Relaxed structures: BaAg2F8

One point defect at a time was put into BaAg2F8: Ag vacancy; O interstitial. The perfect cell has 33 atoms. Its lattice was held, and the atoms relaxed.

BaAg2F8 (I422), relaxed in r2SCAN:
{"group": "I422", "cell": {"a": 5.654, "c": 12.137}, "sites": [["Ag", "4d", 0, 0.5, 0.25], ["Ba", "2a", 0, 0, 0], ["F", "16k", 0.1694, 0.3247, 0.8603]]}

A neutral Ag vacancy in BaAg2F8 (I422), 33-atom cell, spin-polarized, relaxed in r2SCAN:
{"group": "F222", "cell": {"a": 7.996, "b": 12.137, "c": 23.989}, "sites": [["Ag", "4c", 0.25, 0.25, 0.25], ["Ag", "8h", 0.25, 0.25, 0.0825], ["Ag", "8h", 0.25, 0.25, 0.5846], ["Ba", "4a", 0, 0, 0], ["Ba", "8g", 0, 0, 0.3287], ["F", "16k", 0.0676, 0.1466, 0.9175], ["F", "16k", 0.0849, 0.1353, 0.2497], ["F", "16k", 0.0916, 0.1309, 0.5869], ["F", "16k", 0.2417, 0.139, 0.3604], ["F", "16k", 0.2499, 0.1739, 0.801], ["F", "16k", 0.25, 0.1395, 0.025]]}

A neutral Ag vacancy in BaAg2F8 (I422), 33-atom cell, spin-polarized, relaxed in PBEsol:
{"group": "F222", "cell": {"a": 8.095, "b": 11.891, "c": 24.284}, "sites": [["Ag", "4c", 0.25, 0.25, 0.25], ["Ag", "8h", 0.25, 0.25, 0.0827], ["Ag", "8h", 0.25, 0.25, 0.5847], ["Ba", "4a", 0, 0, 0], ["Ba", "8g", 0, 0, 0.329], ["F", "16k", 0.0696, 0.1452, 0.9179], ["F", "16k", 0.0871, 0.1332, 0.2503], ["F", "16k", 0.0947, 0.1283, 0.5874], ["F", "16k", 0.2409, 0.3632, 0.139], ["F", "16k", 0.2484, 0.1372, 0.0262], ["F", "16k", 0.249, 0.1723, 0.6997]]}

A neutral Ag vacancy in BaAg2F8 (I422), 33-atom cell, spin-polarized, relaxed in HSE06 (doubtful):
{"group": "F222", "cell": {"a": 8.243, "b": 11.962, "c": 24.73}, "sites": [["Ag", "4d", 0.25, 0.25, 0.75], ["Ag", "8h", 0.25, 0.25, 0.0827], ["Ag", "8h", 0.25, 0.25, 0.583], ["Ba", "4b", 0, 0, 0.5], ["Ba", "8g", 0, 0, 0.1687], ["F", "16k", 0.0748, 0.1458, 0.4201], ["F", "16k", 0.0901, 0.1348, 0.7522], ["F", "16k", 0.0971, 0.1304, 0.0859], ["F", "16k", 0.2391, 0.1379, 0.8622], ["F", "16k", 0.2419, 0.1823, 0.3083], ["F", "16k", 0.2471, 0.1384, 0.5281]]}

A neutral O interstitial in BaAg2F8 (I422), 33-atom cell, relaxed in r2SCAN:
34
Lattice="-2.8272 2.8272 6.0685 2.8272 -2.8272 6.0685 11.3086 5.6543 0" pbc="T T T"
F 6.423 3.738 1.469
F 9.485 4.746 1.694
F 1.681 0.995 1.778
F 4.521 1.803 1.774
Ag 2.819 0.034 2.999
Ag 5.614 2.843 2.964
Ag 8.521 5.652 3.084
F 12.527 3.838 4.027
F 6.767 3.838 4.143
F 3.914 -0.956 4.233
F 3.853 4.615 4.204
F 1.965 0.968 4.447
F -0.955 1.94 4.372
F 9.569 4.653 4.355
F 7.629 0.941 4.472
F 4.776 1.973 4.458
F 7.614 6.57 4.5
F 11.058 2.075 5.523
Ba 2.797 -2.701 5.997
Ba 2.782 2.92 6.021
Ba 8.388 2.945 6.063
F 9.313 6.578 7.406
F 3.662 0.976 7.599
F 0.871 1.946 7.624
F 6.448 1.923 7.601
F 1.725 -0.965 7.764
F 7.333 4.625 7.79
F 10.213 3.75 7.893
F 4.48 3.83 7.87
Ag 8.511 5.677 8.927
Ag 2.779 0.034 9.021
Ag 5.596 2.821 9.068
F 3.883 0.996 10.273
O 7.622 4.662 10.329

A neutral O interstitial in BaAg2F8 (I422), 33-atom cell, relaxed in PBEsol:
34
Lattice="-2.8619 2.8619 5.9457 2.8619 -2.8619 5.9457 11.4474 5.7237 0" pbc="T T T"
F 4.788 1.993 1.503
F 9.569 4.87 1.52
F 1.83 1.099 1.677
F 6.645 4 1.704
Ag 2.847 0.048 2.921
Ag 5.679 2.895 2.94
Ag 8.604 5.74 2.928
F 3.835 -1.037 4.16
F -1.035 1.856 4.174
F 4.659 1.853 4.187
F 9.56 4.64 4.183
F 3.787 4.65 4.167
F 12.437 3.732 4.347
F 1.937 0.947 4.351
F 7.652 0.934 4.386
F 6.616 3.758 4.374
F 7.704 6.646 4.352
Ba 2.873 2.884 5.906
Ba 8.555 2.931 5.936
F 1.949 -0.871 7.444
F 0.94 2.048 7.443
F 6.596 2.039 7.442
F 7.692 4.914 7.357
F 3.827 1.125 7.633
F 10.428 3.902 7.62
F 9.615 6.935 7.609
F 4.632 3.934 7.653
Ag 8.637 5.771 8.82
Ag 2.851 0.03 8.873
Ag 5.655 2.88 8.885
O 7.535 4.604 9.912
F 3.793 0.901 10.301
F 8.095 4.411 11.201
Ba 0.059 0.048 11.84

A neutral O interstitial in BaAg2F8 (I422), 33-atom cell, relaxed in HSE06:
34
Lattice="-2.9144 2.9144 5.9812 2.9144 -2.9144 5.9812 11.6577 5.8288 0" pbc="T T T"
F 1.886 1.012 1.646
F 4.848 1.943 1.644
F 6.681 3.946 1.624
F 9.768 4.94 1.632
Ag 2.893 0.045 2.942
Ag 5.785 2.94 2.967
Ag 8.764 5.828 2.982
F 3.851 -0.969 4.24
F -1.027 1.993 4.235
F 12.724 3.835 4.224
F 3.795 4.814 4.248
F 1.986 1.017 4.307
F 7.799 1.001 4.327
F 4.815 2.009 4.314
F 6.801 3.865 4.287
F 9.695 4.791 4.287
F 7.856 6.788 4.345
F 11.247 1.794 5.313
Ba 2.926 -2.856 5.923
Ba 2.873 2.945 5.945
Ba 8.677 2.963 5.973
F 7.823 4.928 7.471
F 9.721 6.962 7.531
F 1.977 -0.925 7.552
F 3.825 1.073 7.615
F 6.738 2.036 7.564
F 0.957 2.053 7.563
F 4.761 3.899 7.641
F 10.643 3.854 7.664
Ag 8.807 5.87 8.829
Ag 2.891 0.039 8.914
Ag 5.761 2.926 8.935
O 7.76 4.768 10.022
F 3.873 0.941 10.276
